Relaxed structures from a DFT study of one impact of a neutral 15 eV Ar atom on bare Mo(110); incident along the normal, on a line that passes 0.87 Å from Mo at the top and 0.84 Å from Mo 2.1 Å below the top

They can include metastable forms, forms that only their symmetry keeps from distorting, and reference structures, such as a clean host or a free molecule. Many lattices were held, and may come from another functional. Learned potentials proposed many of the starting structures, and made any amorphous part.

A slab (130 Mo atoms), relaxed in r2SCAN with the first 26 atoms held:
130
Lattice="8.5316 -10.7249 0 13.7454 4.0218 0 0 0 22.8" pbc="T T F"
Mo 9.954 -10.055 2
Mo 7.584 -8.714 2
Mo 12.797 -8.714 2
Mo 10.428 -7.373 2
Mo 15.641 -7.373 2
Mo 8.058 -6.033 2
Mo 13.271 -6.033 2
Mo 18.485 -6.033 2
Mo 5.688 -4.692 2
Mo 10.902 -4.692 2
Mo 16.115 -4.692 2
Mo 3.318 -3.352 2
Mo 8.532 -3.352 2
Mo 13.745 -3.352 2
Mo 18.959 -3.352 2
Mo 6.162 -2.011 2
Mo 11.375 -2.011 2
Mo 16.589 -2.011 2
Mo 3.792 -0.67 2
Mo 9.006 -0.67 2
Mo 14.219 -0.67 2
Mo 6.636 0.67 2
Mo 11.849 0.67 2
Mo 9.479 2.011 2
Mo 14.693 2.011 2
Mo 12.323 3.352 2
Mo 11.375 -9.384 4.118
Mo 9.005 -8.044 4.118
Mo 14.219 -8.044 4.118
Mo 6.635 -6.703 4.118
Mo 11.849 -6.703 4.118
Mo 17.063 -6.703 4.118
Mo 4.266 -5.362 4.118
Mo 9.479 -5.362 4.118
Mo 14.693 -5.362 4.118
Mo 19.907 -5.362 4.118
Mo 7.11 -4.022 4.118
Mo 12.323 -4.022 4.118
Mo 17.537 -4.022 4.118
Mo 4.74 -2.681 4.118
Mo 9.953 -2.681 4.118
Mo 15.167 -2.681 4.118
Mo 2.37 -1.341 4.118
Mo 7.584 -1.341 4.118
Mo 12.797 -1.34 4.118
Mo 0 0 4.118
Mo 5.214 0 4.118
Mo 10.427 0 4.118
Mo 15.641 0 4.118
Mo 8.058 1.341 4.118
Mo 13.271 1.341 4.118
Mo 10.901 2.681 4.118
Mo 9.953 -10.055 6.367
Mo 7.584 -8.714 6.367
Mo 12.797 -8.714 6.367
Mo 10.427 -7.373 6.367
Mo 15.641 -7.373 6.367
Mo 8.057 -6.033 6.367
Mo 13.271 -6.033 6.367
Mo 18.485 -6.033 6.367
Mo 5.688 -4.692 6.367
Mo 10.901 -4.692 6.367
Mo 16.115 -4.692 6.367
Mo 3.318 -3.352 6.367
Mo 8.532 -3.351 6.367
Mo 13.745 -3.351 6.367
Mo 18.959 -3.351 6.367
Mo 6.161 -2.011 6.367
Mo 11.375 -2.011 6.367
Mo 16.589 -2.011 6.367
Mo 3.792 -0.67 6.367
Mo 9.005 -0.67 6.367
Mo 14.219 -0.67 6.367
Mo 6.635 0.67 6.367
Mo 11.849 0.671 6.367
Mo 9.479 2.011 6.367
Mo 14.693 2.011 6.367
Mo 12.323 3.352 6.367
Mo 11.375 -9.384 8.616
Mo 9.005 -8.044 8.616
Mo 14.219 -8.044 8.616
Mo 6.635 -6.703 8.616
Mo 11.849 -6.703 8.616
Mo 17.063 -6.703 8.616
Mo 4.266 -5.362 8.616
Mo 9.479 -5.362 8.616
Mo 14.693 -5.362 8.616
Mo 19.907 -5.362 8.616
Mo 7.11 -4.022 8.616
Mo 12.323 -4.022 8.616
Mo 17.537 -4.022 8.616
Mo 4.739 -2.681 8.616
Mo 9.953 -2.681 8.616
Mo 15.167 -2.681 8.616
Mo 2.37 -1.341 8.616
Mo 7.584 -1.341 8.616
Mo 12.797 -1.341 8.616
Mo 0 0 8.616
Mo 5.214 0 8.616
Mo 10.427 0 8.616
Mo 15.641 0 8.616
Mo 8.058 1.341 8.616
Mo 13.271 1.341 8.616
Mo 10.901 2.681 8.616
Mo 9.954 -10.055 10.735
Mo 7.584 -8.714 10.735
Mo 12.797 -8.714 10.735
Mo 10.428 -7.374 10.735
Mo 15.641 -7.373 10.734
Mo 8.058 -6.033 10.735
Mo 13.271 -6.033 10.734
Mo 18.485 -6.033 10.734
Mo 5.688 -4.692 10.735
Mo 10.901 -4.692 10.734
Mo 16.115 -4.692 10.734
Mo 3.318 -3.352 10.735
Mo 8.531 -3.352 10.735
Mo 13.745 -3.352 10.734
Mo 18.959 -3.351 10.735
Mo 6.162 -2.011 10.735
Mo 11.375 -2.011 10.734
Mo 16.589 -2.01 10.735
Mo 3.792 -0.67 10.735
Mo 9.005 -0.67 10.734
Mo 14.22 -0.67 10.734
Mo 6.636 0.67 10.734
Mo 11.849 0.671 10.734
Mo 9.48 2.011 10.734
Mo 14.693 2.011 10.735
Mo 12.323 3.352 10.734
